Relaxed structures: Pm-3m BaMoO3(110) on Im-3m W(111)

4 cells of BaMoO3(110) on 5 of W(111), with [001] along [1-21]; the film is strained by −2.0% and −4.0% in the plane and +2.5% along its normal. The learned potential PET-MAD placed the film on the substrate, for up to three pairs of terminations. DFT then relaxed up to 6 Å on each side of the interface, with the rest of the substrate held and the rest of the film rigid, and the same atoms of each slab alone.

The interface (20 Ba, 20 Mo, 60 O and 65 W atoms), relaxed in r2SCAN+rVV10:
165
Lattice="0 7.7376 0 -11.1682 -3.8688 0 0 0 40.32" pbc="T T F"
W -8.93 -0.004 7.08
W -4.463 -0.004 7.08
W -11.163 3.865 7.08
W -6.696 3.865 7.08
W -2.229 3.865 7.08
W -8.928 -2.583 7.811
W -11.162 1.286 7.811
W -6.694 1.286 7.811
W -2.227 1.286 7.811
W -4.461 5.154 7.811
W -11.164 -1.295 8.598
W -6.697 -1.295 8.598
W -8.93 2.573 8.598
W -4.463 2.573 8.598
W -2.229 6.442 8.598
W -8.931 -0.002 9.568
W -4.463 -0.002 9.568
W -11.164 3.867 9.568
W -6.697 3.867 9.568
W -2.23 3.867 9.568
W -8.932 -2.581 10.484
W -11.165 1.288 10.484
W -6.698 1.288 10.484
W -2.231 1.288 10.484
W -4.464 5.157 10.484
W -11.166 -1.29 11.394
W -6.699 -1.29 11.394
W -8.933 2.579 11.394
W -4.465 2.579 11.394
W -2.232 6.447 11.394
W -8.935 0 12.317
W -4.467 0 12.317
W 0 0 12.317
W -6.701 3.869 12.317
W -2.234 3.869 12.317
W -8.94 -2.577 13.245
W -11.152 1.298 13.242
W -6.71 1.294 13.24
W -2.225 1.288 13.231
W -4.467 5.149 13.223
W -11.158 -1.297 14.137
W -6.71 -1.302 14.116
W -4.468 2.579 14.114
W -2.226 6.443 14.113
W -8.929 2.581 14.173
W -4.474 0.002 14.944
W -2.219 3.858 15.02
W -11.165 -3.85 15.067
W -8.942 0.013 15.083
W -6.706 3.862 15.054
W -4.449 5.14 15.93
W -0.006 5.166 15.945
W -8.94 -2.593 15.99
W -6.694 1.319 15.985
W -2.273 1.305 15.966
W -6.689 -1.33 16.824
W -2.233 6.428 16.82
W -11.143 -1.249 16.939
W -4.45 2.582 16.877
W -8.948 2.611 17.005
W -4.492 -0.147 17.506
W -2.134 3.779 17.62
W -8.702 -0.062 17.686
W -0.224 0.034 17.667
W -6.703 3.813 17.701
O -10.283 -0.672 18.774
O -5.048 3.078 18.782
O -10.136 3.017 18.896
O -4.677 -0.537 19.319
Mo -6.564 -0.64 19.872
Mo -0.816 3.192 19.872
O -0.716 1.201 19.958
O -6.399 5.141 20.065
O -0.761 5.106 20.145
Ba -9.129 -2.632 20.169
O -6.489 1.251 20.183
Ba -3.624 5.133 20.244
Mo -0.694 6.982 20.192
Ba -3.458 1.373 20.313
Mo -6.394 3.168 20.272
Ba -9.177 1.271 20.445
O -7.71 -0.727 21.55
O -2.11 -0.663 21.615
O -2.063 3.205 21.569
O -7.705 3.226 21.709
O -4.868 3.196 21.745
O -10.415 -0.714 21.788
O -10.505 3.215 21.772
O -4.856 -0.678 21.898
Mo -8.997 -0.696 23.142
Mo -3.41 -0.673 23.147
Ba -6.204 1.23 23.104
Ba -0.626 1.287 23.066
Mo -3.394 3.202 23.142
Ba -0.637 5.085 23.088
Ba -6.213 5.153 23.097
O -9.004 -2.612 23.195
O -9 1.244 23.183
O -3.397 1.263 23.168
Mo -9.011 3.198 23.194
O -3.397 5.133 23.159
O -10.38 -0.682 24.625
O -7.57 -0.68 24.594
O -4.767 -0.677 24.645
O -1.987 -0.681 24.603
O -10.401 3.186 24.635
O -7.602 3.187 24.622
O -4.808 3.192 24.604
O -2.006 3.195 24.596
Ba -9.014 -2.615 26.057
Mo -6.223 -0.681 26.056
Ba -9.014 1.254 26.057
O -6.219 1.253 26.055
Ba -3.43 1.254 26.057
O -0.635 1.253 26.055
Mo -6.223 3.188 26.056
Mo -0.638 3.188 26.056
O -6.219 5.122 26.055
Ba -3.43 5.123 26.057
O -0.635 5.122 26.055
Mo -0.638 7.057 26.056
O -10.413 -0.676 27.519
O -7.616 -0.684 27.517
O -4.829 -0.677 27.519
O -2.032 -0.684 27.517
O -10.413 3.192 27.519
O -7.616 3.184 27.517
O -4.829 3.192 27.519
O -2.032 3.184 27.517
O -9.013 -2.616 28.989
Mo -9.007 -0.681 28.983
Mo -3.422 -0.681 28.983
O -9.013 1.253 28.989
Ba -6.241 1.251 28.972
O -3.429 1.253 28.989
Ba -0.657 1.251 28.972
Mo -9.007 3.188 28.983
Mo -3.422 3.188 28.983
Ba -6.241 5.12 28.972
O -3.429 5.122 28.989
Ba -0.657 5.12 28.972
O -10.454 -0.684 30.377
O -4.87 -0.684 30.377
O -10.454 3.185 30.377
O -4.87 3.185 30.377
O -7.646 -0.68 30.462
O -2.062 -0.68 30.462
O -7.646 3.189 30.462
O -2.062 3.189 30.462
Mo -6.048 -0.68 31.92
O -6.212 1.254 31.872
O -0.628 1.254 31.872
Mo -6.048 3.189 31.92
Mo -0.464 3.189 31.92
O -6.212 5.122 31.872
O -0.628 5.122 31.872
Mo -0.464 7.057 31.92
Ba -8.924 -2.617 32.015
Ba -8.924 1.251 32.015
Ba -3.34 1.251 32.015
Ba -3.34 5.12 32.015
O -10.47 -0.682 33.266
O -4.886 -0.682 33.266
O -10.47 3.187 33.266
O -4.886 3.187 33.266

The strained slab of Pm-3m BaMoO3(110) alone (20 Ba, 20 Mo and 60 O atoms), relaxed in r2SCAN+rVV10:
100
Lattice="0 7.7376 0 -11.1682 -3.8688 0 0 0 28" pbc="T T F"
O -10.411 -0.723 6.829
O -4.827 -0.723 6.829
O -10.411 3.146 6.829
O -4.827 3.145 6.829
Ba -8.915 -2.657 8.014
Ba -8.915 1.212 8.014
Ba -3.331 1.212 8.015
Ba -3.331 5.08 8.014
Mo -6.045 -0.721 8.142
Mo -6.045 3.147 8.142
Mo -0.461 3.147 8.142
Mo -0.461 7.016 8.142
O -6.189 1.212 8.164
O -0.605 1.212 8.164
O -6.189 5.08 8.164
O -0.605 5.08 8.164
O -7.614 -0.723 9.583
O -7.614 3.146 9.583
O -2.03 3.146 9.583
O -2.03 7.014 9.583
O -10.444 -0.72 9.737
O -4.86 -0.72 9.737
O -10.444 3.149 9.737
O -4.86 3.149 9.737
O -8.977 -2.655 11.063
Mo -8.961 -0.721 11.059
Mo -3.377 -0.721 11.059
O -8.977 1.214 11.063
Ba -6.196 1.214 11.075
O -3.393 1.214 11.063
Ba -0.612 1.214 11.075
Mo -8.961 3.148 11.059
Mo -3.377 3.148 11.059
Ba -6.196 5.083 11.075
O -3.393 5.083 11.063
Ba -0.612 5.083 11.075
O -7.593 -0.718 12.525
O -7.593 3.151 12.525
O -2.009 3.151 12.525
O -2.009 7.02 12.525
O -10.386 -0.719 12.565
O -4.802 -0.719 12.565
O -10.386 3.149 12.565
O -4.802 3.149 12.565
Ba -9.011 -2.654 13.996
Mo -6.22 -0.719 13.995
Ba -9.011 1.215 13.996
O -6.217 1.215 13.994
Ba -3.427 1.215 13.996
O -0.632 1.215 13.994
Mo -6.22 3.15 13.995
Mo -0.636 3.15 13.995
O -6.217 5.083 13.994
Ba -3.427 5.084 13.996
O -0.632 5.083 13.994
Mo -0.636 7.018 13.995
O -10.41 -0.715 15.458
O -7.614 -0.723 15.456
O -4.826 -0.715 15.458
O -7.614 3.146 15.456
O -2.03 3.146 15.456
O -10.41 3.154 15.458
O -4.826 3.154 15.458
O -2.03 7.015 15.456
O -9.01 -2.654 16.928
Mo -9.004 -0.719 16.922
Mo -3.42 -0.719 16.922
O -9.01 1.215 16.928
Ba -6.239 1.212 16.911
O -3.426 1.215 16.928
Ba -0.654 1.212 16.911
Mo -9.004 3.15 16.922
Mo -3.42 3.15 16.922
Ba -6.239 5.081 16.911
O -3.426 5.084 16.928
Ba -0.654 5.081 16.911
O -10.451 -0.723 18.316
O -4.867 -0.723 18.316
O -10.451 3.146 18.316
O -4.867 3.146 18.316
O -7.643 -0.719 18.401
O -7.643 3.15 18.401
O -2.059 3.15 18.401
O -2.059 7.019 18.401
O -6.21 1.215 19.811
O -0.626 1.215 19.811
O -6.21 5.084 19.811
O -0.626 5.084 19.811
Mo -6.046 -0.719 19.859
Mo -6.046 3.15 19.859
Mo -0.461 3.15 19.859
Mo -0.461 7.019 19.859
Ba -8.922 -2.656 19.954
Ba -8.922 1.213 19.954
Ba -3.337 1.213 19.954
Ba -3.337 5.082 19.954
O -10.467 -0.721 21.205
O -4.883 -0.721 21.205
O -10.467 3.148 21.205
O -4.883 3.148 21.205
